Relaxed structures from a DFT study of SiClF2 adsorbed on Si-terminated MnP-type RhSi(011) (axes b < a < c)

They can include metastable forms and reference structures, such as a clean host or a free molecule. Learned potentials proposed many of the starting structures, and made any amorphous part.

A slab (ClF2Rh48Si49), relaxed in rev-vdW-DF2 with the first 48 atoms held:
100
Lattice="13.2151 0 0 -5.5688 11.9845 0 0 0 22.5" pbc="T T F"
Si 12.645 1.027 6
Si 5.431 1.414 6
Si 7.949 4.023 6
Si 0.735 4.41 6
Si 3.253 7.019 6
Si 9.255 7.406 6
Si -1.443 10.016 6
Si 4.559 10.403 6
Rh 10.353 0.718 6.726
Rh 1.421 2.201 6.726
Rh 5.657 3.714 6.726
Rh 9.94 5.197 6.726
Rh 0.961 6.71 6.726
Rh 5.244 8.194 6.726
Rh -3.735 9.707 6.726
Rh 0.548 11.19 6.726
Rh 3.475 0.243 6.992
Rh 7.711 1.756 6.992
Rh -1.221 3.239 6.992
Rh 3.015 4.752 6.992
Rh 7.298 6.235 6.992
Rh -1.681 7.748 6.992
Rh 2.602 9.231 6.992
Rh 6.838 10.744 6.992
Si 3.701 2.543 7.718
Si 9.702 2.93 7.718
Si -0.995 5.539 7.718
Si 5.006 5.926 7.718
Si 7.524 8.535 7.718
Si 0.31 8.922 7.718
Si 2.828 11.531 7.718
Si -4.386 11.918 7.718
Si 0.161 2.173 8.795
Si 6.162 2.559 8.795
Si 8.68 5.169 8.795
Si 1.466 5.556 8.795
Si 3.984 8.165 8.795
Si -3.23 8.552 8.795
Si -0.712 11.161 8.795
Si 5.289 11.548 8.795
Rh 6.848 0.35 9.521
Rh 11.084 1.863 9.521
Rh 2.152 3.346 9.521
Rh 6.388 4.859 9.521
Rh -2.544 6.343 9.521
Rh 1.692 7.856 9.521
Rh 5.975 9.339 9.521
Rh -3.004 10.852 9.521
Rh 4.222 1.396 9.733
Rh 8.439 2.918 9.731
Rh -0.472 4.393 9.733
Rh 3.749 5.922 9.739
Rh 8.045 7.39 9.735
Rh -0.952 8.91 9.722
Rh 7.57 11.908 9.735
Rh 3.337 10.373 9.783
Si 9.121 0.721 10.477
Si 1.932 1.081 10.484
Si 4.427 3.706 10.482
Si 10.448 4.08 10.485
Si -0.273 6.706 10.468
Si 5.75 7.083 10.476
Si 8.252 9.701 10.487
Si 1.041 10.069 10.47
Si 2.287 6.787 11.647
Si 4.772 9.472 11.647
Si 5.621 0.475 11.657
Si 11.714 0.805 11.668
Si 0.924 3.455 11.662
Si 7.008 3.799 11.66
Si 9.427 6.458 11.662
Si -2.37 9.789 11.658
Rh -1.697 7.567 12.241
Rh 3.334 0.167 12.266
Rh 7.709 1.594 12.272
Rh -1.38 3.173 12.271
Rh 3.015 4.585 12.263
Rh 7.124 6.17 12.257
Rh 6.845 10.582 12.282
Rh 0.729 1.168 12.507
Rh 5.016 2.647 12.502
Rh 9.231 4.171 12.502
Rh 0.309 5.635 12.467
Rh 4.544 7.174 12.526
Rh 8.844 8.641 12.503
Rh 2.505 9.091 12.45
Rh -0.126 10.134 12.491
Rh 4.135 11.634 12.482
Si 9.941 1.956 13.038
Si 2.717 2.349 13.048
Si 5.241 4.949 13.045
Si 6.557 8.345 13.048
Si -4.135 10.942 13.047
Si 1.823 11.367 13.042
Si -1.993 5.351 13.055
Si 0.473 7.919 13.149
Si 2.964 8.588 14.631
F 3.828 7.414 15.323
Cl 0.977 7.87 15.467
F 3.244 9.822 15.622

A slab (ClF2Rh48Si49), relaxed in rev-vdW-DF2 with the first 48 atoms held:
100
Lattice="13.2151 0 0 -5.5688 11.9845 0 0 0 22.5" pbc="T T F"
Si 12.645 1.027 6
Si 5.431 1.414 6
Si 7.949 4.023 6
Si 0.735 4.41 6
Si 3.253 7.019 6
Si 9.255 7.406 6
Si -1.443 10.016 6
Si 4.559 10.403 6
Rh 10.353 0.718 6.726
Rh 1.421 2.201 6.726
Rh 5.657 3.714 6.726
Rh 9.94 5.197 6.726
Rh 0.961 6.71 6.726
Rh 5.244 8.194 6.726
Rh -3.735 9.707 6.726
Rh 0.548 11.19 6.726
Rh 3.475 0.243 6.992
Rh 7.711 1.756 6.992
Rh -1.221 3.239 6.992
Rh 3.015 4.752 6.992
Rh 7.298 6.235 6.992
Rh -1.681 7.748 6.992
Rh 2.602 9.231 6.992
Rh 6.838 10.744 6.992
Si 3.701 2.543 7.718
Si 9.702 2.93 7.718
Si -0.995 5.539 7.718
Si 5.006 5.926 7.718
Si 7.524 8.535 7.718
Si 0.31 8.922 7.718
Si 2.828 11.531 7.718
Si -4.386 11.918 7.718
Si 0.161 2.173 8.795
Si 6.162 2.559 8.795
Si 8.68 5.169 8.795
Si 1.466 5.556 8.795
Si 3.984 8.165 8.795
Si -3.23 8.552 8.795
Si -0.712 11.161 8.795
Si 5.289 11.548 8.795
Rh 6.848 0.35 9.521
Rh 11.084 1.863 9.521
Rh 2.152 3.346 9.521
Rh 6.388 4.859 9.521
Rh -2.544 6.343 9.521
Rh 1.692 7.856 9.521
Rh 5.975 9.339 9.521
Rh -3.004 10.852 9.521
Rh 4.222 1.399 9.736
Rh 8.435 2.919 9.733
Rh -0.47 4.392 9.736
Rh 8.051 7.386 9.719
Rh -0.952 8.909 9.723
Rh 7.568 11.909 9.724
Rh 3.769 5.939 9.779
Rh 3.34 10.374 9.767
Si 9.123 0.713 10.475
Si 1.931 1.081 10.486
Si 4.421 3.702 10.511
Si 10.448 4.073 10.476
Si -0.277 6.698 10.458
Si 5.776 7.099 10.452
Si 8.244 9.704 10.471
Si 1.034 10.085 10.461
Si 2.297 6.738 11.625
Si 5.615 0.474 11.663
Si 11.715 0.78 11.664
Si 0.933 3.445 11.668
Si 6.986 3.795 11.671
Si 9.403 6.433 11.652
Si 4.806 9.426 11.669
Si -2.38 9.789 11.665
Rh 7.08 6.178 12.209
Rh -1.71 7.558 12.224
Rh 6.846 10.556 12.246
Rh 3.325 0.16 12.268
Rh 7.711 1.582 12.268
Rh -1.384 3.159 12.261
Rh 3.013 4.566 12.316
Rh 8.834 8.61 12.443
Rh 2.469 9.08 12.375
Rh 0.723 1.157 12.502
Rh 5.02 2.645 12.532
Rh 9.218 4.156 12.488
Rh 0.301 5.624 12.478
Rh -0.132 10.14 12.501
Rh 4.135 11.602 12.472
Rh 4.502 7.168 12.611
Si 9.942 1.935 13.027
Si -2.006 5.332 13.033
Si 0.477 7.916 13.009
Si -4.164 10.915 13.05
Si 1.836 11.348 13.033
Si 2.709 2.328 13.069
Si 5.24 4.952 13.112
Si 6.599 8.32 13.304
Si 3.356 8.24 14.357
F 2.512 7.299 15.358
Cl 6.84 8.31 15.389
F 3.94 9.347 15.36

A slab (ClF2Rh48Si49), relaxed in rev-vdW-DF2 with the first 48 atoms held:
100
Lattice="13.2151 0 0 -5.5688 11.9845 0 0 0 22.5" pbc="T T F"
Si 12.645 1.027 6
Si 5.431 1.414 6
Si 7.949 4.023 6
Si 0.735 4.41 6
Si 3.253 7.019 6
Si 9.255 7.406 6
Si -1.443 10.016 6
Si 4.559 10.403 6
Rh 10.353 0.718 6.726
Rh 1.421 2.201 6.726
Rh 5.657 3.714 6.726
Rh 9.94 5.197 6.726
Rh 0.961 6.71 6.726
Rh 5.244 8.194 6.726
Rh -3.735 9.707 6.726
Rh 0.548 11.19 6.726
Rh 3.475 0.243 6.992
Rh 7.711 1.756 6.992
Rh -1.221 3.239 6.992
Rh 3.015 4.752 6.992
Rh 7.298 6.235 6.992
Rh -1.681 7.748 6.992
Rh 2.602 9.231 6.992
Rh 6.838 10.744 6.992
Si 3.701 2.543 7.718
Si 9.702 2.93 7.718
Si -0.995 5.539 7.718
Si 5.006 5.926 7.718
Si 7.524 8.535 7.718
Si 0.31 8.922 7.718
Si 2.828 11.531 7.718
Si -4.386 11.918 7.718
Si 0.161 2.173 8.795
Si 6.162 2.559 8.795
Si 8.68 5.169 8.795
Si 1.466 5.556 8.795
Si 3.984 8.165 8.795
Si -3.23 8.552 8.795
Si -0.712 11.161 8.795
Si 5.289 11.548 8.795
Rh 6.848 0.35 9.521
Rh 11.084 1.863 9.521
Rh 2.152 3.346 9.521
Rh 6.388 4.859 9.521
Rh -2.544 6.343 9.521
Rh 1.692 7.856 9.521
Rh 5.975 9.339 9.521
Rh -3.004 10.852 9.521
Rh 4.223 1.395 9.738
Rh 8.443 2.921 9.738
Rh -0.475 4.388 9.723
Rh 3.746 5.922 9.733
Rh 3.353 10.378 9.716
Rh 7.569 11.916 9.727
Rh 8.057 7.417 9.777
Rh -0.954 8.892 9.758
Si 8.25 9.725 10.439
Si 9.123 0.701 10.482
Si 1.933 1.087 10.489
Si 4.426 3.711 10.477
Si 10.453 4.069 10.467
Si -0.24 6.692 10.477
Si 5.752 7.066 10.498
Si 1.066 10.065 10.477
Si 9.419 6.417 11.631
Si -2.37 9.8 11.618
Si 5.62 0.451 11.676
Si 11.707 0.766 11.663
Si 0.916 3.461 11.662
Si 7 3.784 11.668
Si 2.268 6.817 11.701
Si 4.744 9.434 11.66
Rh -1.382 3.136 12.241
Rh 3.001 4.586 12.25
Rh 2.45 9.167 12.232
Rh 6.863 10.53 12.234
Rh 3.314 0.161 12.277
Rh 7.712 1.566 12.266
Rh 7.13 6.144 12.296
Rh -1.741 7.583 12.394
Rh 0.717 1.162 12.505
Rh 5.003 2.633 12.488
Rh 9.237 4.145 12.487
Rh 0.293 5.641 12.477
Rh 4.528 7.151 12.509
Rh -0.16 10.126 12.47
Rh 4.152 11.611 12.495
Rh 8.845 8.58 12.592
Si 9.94 1.925 13.043
Si 2.709 2.35 13.042
Si 5.227 4.933 13.048
Si -1.973 5.283 13.03
Si -4.155 10.941 13.027
Si 6.519 8.313 13.084
Si 1.837 11.304 13.055
Si 0.57 7.944 13.282
Si -2.86 8.152 14.345
Cl 0.866 7.742 15.347
F -2.353 9.361 15.276
F -3.258 7.032 15.431

A slab (ClF2Rh48Si49), relaxed in rev-vdW-DF2 with the first 48 atoms held:
100
Lattice="13.2151 0 0 -5.5688 11.9845 0 0 0 22.5" pbc="T T F"
Si 12.645 1.027 6
Si 5.431 1.414 6
Si 7.949 4.023 6
Si 0.735 4.41 6
Si 3.253 7.019 6
Si 9.255 7.406 6
Si -1.443 10.016 6
Si 4.559 10.403 6
Rh 10.353 0.718 6.726
Rh 1.421 2.201 6.726
Rh 5.657 3.714 6.726
Rh 9.94 5.197 6.726
Rh 0.961 6.71 6.726
Rh 5.244 8.194 6.726
Rh -3.735 9.707 6.726
Rh 0.548 11.19 6.726
Rh 3.475 0.243 6.992
Rh 7.711 1.756 6.992
Rh -1.221 3.239 6.992
Rh 3.015 4.752 6.992
Rh 7.298 6.235 6.992
Rh -1.681 7.748 6.992
Rh 2.602 9.231 6.992
Rh 6.838 10.744 6.992
Si 3.701 2.543 7.718
Si 9.702 2.93 7.718
Si -0.995 5.539 7.718
Si 5.006 5.926 7.718
Si 7.524 8.535 7.718
Si 0.31 8.922 7.718
Si 2.828 11.531 7.718
Si -4.386 11.918 7.718
Si 0.161 2.173 8.795
Si 6.162 2.559 8.795
Si 8.68 5.169 8.795
Si 1.466 5.556 8.795
Si 3.984 8.165 8.795
Si -3.23 8.552 8.795
Si -0.712 11.161 8.795
Si 5.289 11.548 8.795
Rh 6.848 0.35 9.521
Rh 11.084 1.863 9.521
Rh 2.152 3.346 9.521
Rh 6.388 4.859 9.521
Rh -2.544 6.343 9.521
Rh 1.692 7.856 9.521
Rh 5.975 9.339 9.521
Rh -3.004 10.852 9.521
Rh 4.221 1.392 9.723
Rh 8.445 2.92 9.736
Rh 8.048 7.382 9.733
Rh -0.954 8.916 9.719
Rh 3.352 10.383 9.724
Rh 7.568 11.911 9.736
Rh -0.462 4.422 9.78
Rh 3.741 5.903 9.767
Si 9.122 0.708 10.486
Si 1.931 1.073 10.459
Si 4.451 3.69 10.46
Si 10.45 4.072 10.511
Si -0.256 6.731 10.453
Si 5.758 7.077 10.475
Si 8.247 9.694 10.476
Si 1.067 10.067 10.471
Si 0.883 3.425 11.625
Si 5.621 0.468 11.665
Si 11.687 0.8 11.668
Si 7.02 3.794 11.664
Si 9.453 6.437 11.671
Si 2.263 6.833 11.669
Si 4.726 9.455 11.664
Si -2.388 9.74 11.652
Rh 3.315 0.137 12.224
Rh -1.641 7.526 12.209
Rh 2.428 9.159 12.246
Rh 7.7 1.585 12.268
Rh -1.388 3.158 12.316
Rh 7.141 6.162 12.268
Rh 6.835 10.562 12.261
Rh 2.935 4.567 12.374
Rh -0.174 10.142 12.442
Rh 0.714 1.144 12.478
Rh 4.992 2.655 12.501
Rh 9.239 4.169 12.533
Rh 4.52 7.141 12.472
Rh 8.84 8.613 12.488
Rh 4.132 11.63 12.502
Rh 0.345 5.605 12.611
Si 2.719 2.271 13.009
Si 5.258 4.949 13.033
Si 6.521 8.334 13.027
Si -4.148 10.914 13.033
Si 1.825 11.31 13.05
Si 9.925 1.94 13.069
Si -1.976 5.341 13.112
Si 0.505 7.993 13.304
Si 1.801 5.02 14.357
F 1.306 3.859 15.359
F 2.563 6.016 15.357
Cl 0.394 8.208 15.389

A slab (ClF2Rh48Si49), relaxed in rev-vdW-DF2 with the first 48 atoms held:
100
Lattice="13.2151 0 0 -5.5688 11.9845 0 0 0 22.5" pbc="T T F"
Si 12.645 1.027 6
Si 5.431 1.414 6
Si 7.949 4.023 6
Si 0.735 4.41 6
Si 3.253 7.019 6
Si 9.255 7.406 6
Si -1.443 10.016 6
Si 4.559 10.403 6
Rh 10.353 0.718 6.726
Rh 1.421 2.201 6.726
Rh 5.657 3.714 6.726
Rh 9.94 5.197 6.726
Rh 0.961 6.71 6.726
Rh 5.244 8.194 6.726
Rh -3.735 9.707 6.726
Rh 0.548 11.19 6.726
Rh 3.475 0.243 6.992
Rh 7.711 1.756 6.992
Rh -1.221 3.239 6.992
Rh 3.015 4.752 6.992
Rh 7.298 6.235 6.992
Rh -1.681 7.748 6.992
Rh 2.602 9.231 6.992
Rh 6.838 10.744 6.992
Si 3.701 2.543 7.718
Si 9.702 2.93 7.718
Si -0.995 5.539 7.718
Si 5.006 5.926 7.718
Si 7.524 8.535 7.718
Si 0.31 8.922 7.718
Si 2.828 11.531 7.718
Si -4.386 11.918 7.718
Si 0.161 2.173 8.795
Si 6.162 2.559 8.795
Si 8.68 5.169 8.795
Si 1.466 5.556 8.795
Si 3.984 8.165 8.795
Si -3.23 8.552 8.795
Si -0.712 11.161 8.795
Si 5.289 11.548 8.795
Rh 6.848 0.35 9.521
Rh 11.084 1.863 9.521
Rh 2.152 3.346 9.521
Rh 6.388 4.859 9.521
Rh -2.544 6.343 9.521
Rh 1.692 7.856 9.521
Rh 5.975 9.339 9.521
Rh -3.004 10.852 9.521
Rh 4.229 1.399 9.733
Rh 8.435 2.92 9.716
Rh -0.472 4.393 9.738
Rh 8.053 7.392 9.727
Rh -0.953 8.908 9.723
Rh 7.568 11.908 9.738
Rh 3.768 5.938 9.777
Rh 3.333 10.372 9.758
Si 5.779 7.086 10.439
Si 9.115 0.714 10.477
Si 1.937 1.083 10.477
Si 4.421 3.7 10.498
Si 10.443 4.074 10.482
Si -0.278 6.7 10.467
Si 8.254 9.701 10.489
Si 1.037 10.093 10.476
Si 2.287 6.752 11.631
Si 4.754 9.471 11.618
Si 5.662 0.436 11.701
Si 11.693 0.793 11.676
Si 0.918 3.449 11.668
Si 6.993 3.783 11.66
Si 9.413 6.446 11.663
Si -2.38 9.779 11.661
Rh 3.331 0.16 12.25
Rh 7.717 1.591 12.231
Rh 7.094 6.167 12.234
Rh -1.706 7.559 12.241
Rh -1.393 3.159 12.266
Rh 3.003 4.561 12.297
Rh 6.832 10.563 12.277
Rh 2.478 9.107 12.393
Rh 0.716 1.152 12.488
Rh 5.013 2.626 12.509
Rh 9.216 4.164 12.495
Rh 0.303 5.629 12.488
Rh 8.835 8.631 12.505
Rh -0.141 10.133 12.477
Rh 4.118 11.613 12.469
Rh 4.49 7.143 12.593
Si 2.708 2.325 13.048
Si -2.006 5.332 13.043
Si 0.489 7.927 13.031
Si 6.54 8.332 13.027
Si -4.143 10.937 13.042
Si 9.914 1.935 13.054
Si 5.228 4.922 13.084
Si 1.831 11.355 13.283
Si 3.463 8.334 14.345
F 4.348 9.303 15.275
F 2.613 7.505 15.432
Cl 1.539 11.54 15.351
